Relaxed surfaces of CaCoO2 (R-3m)

Miller indices refer to the conventional cell with roughly a = 3.2 Å, c = 15.5 Å. A slab's termination, or an adsorbate's site, needn't be the most stable one. Unless it was free, the lattice is the bulk crystal's, which may come from another functional.

A (10-14) slab (10 Ca, 10 Co and 20 O atoms), relaxed in r2SCAN:
40
Lattice="3.2223 0 0 0 12.5469 0 0 0 24.1546" pbc="T T F"
Ca 0 0.021 7.47
O 1.611 1.723 7.528
Ca 0 6.294 7.47
O 1.611 7.996 7.528
Co 0 3.206 7.733
O 1.611 4.608 7.651
Co 0 9.479 7.733
O 1.611 10.882 7.651
Ca 1.611 1.622 9.815
O 0 3.308 9.799
Co 1.611 4.815 9.798
O 0 6.243 9.811
Ca 1.611 7.895 9.815
O 0 9.581 9.799
Co 1.611 11.089 9.798
O 0 12.516 9.811
O 1.611 5.011 11.987
O 1.611 11.284 11.987
Co 0 0.173 12.077
Ca 0 3.31 12.077
Co 0 6.447 12.077
Ca 0 9.584 12.077
O 1.611 1.609 12.167
O 1.611 7.883 12.167
O 0 0.378 14.343
Ca 1.611 4.998 14.34
O 0 6.651 14.343
Ca 1.611 11.272 14.34
Co 1.611 1.805 14.356
O 0 3.312 14.355
Co 1.611 8.078 14.356
O 0 9.586 14.355
Co 0 3.415 16.422
Co 0 9.688 16.422
O 1.611 2.012 16.503
O 1.611 8.285 16.503
O 1.611 4.897 16.627
O 1.611 11.171 16.627
Ca 0 0.326 16.684
Ca 0 6.6 16.684
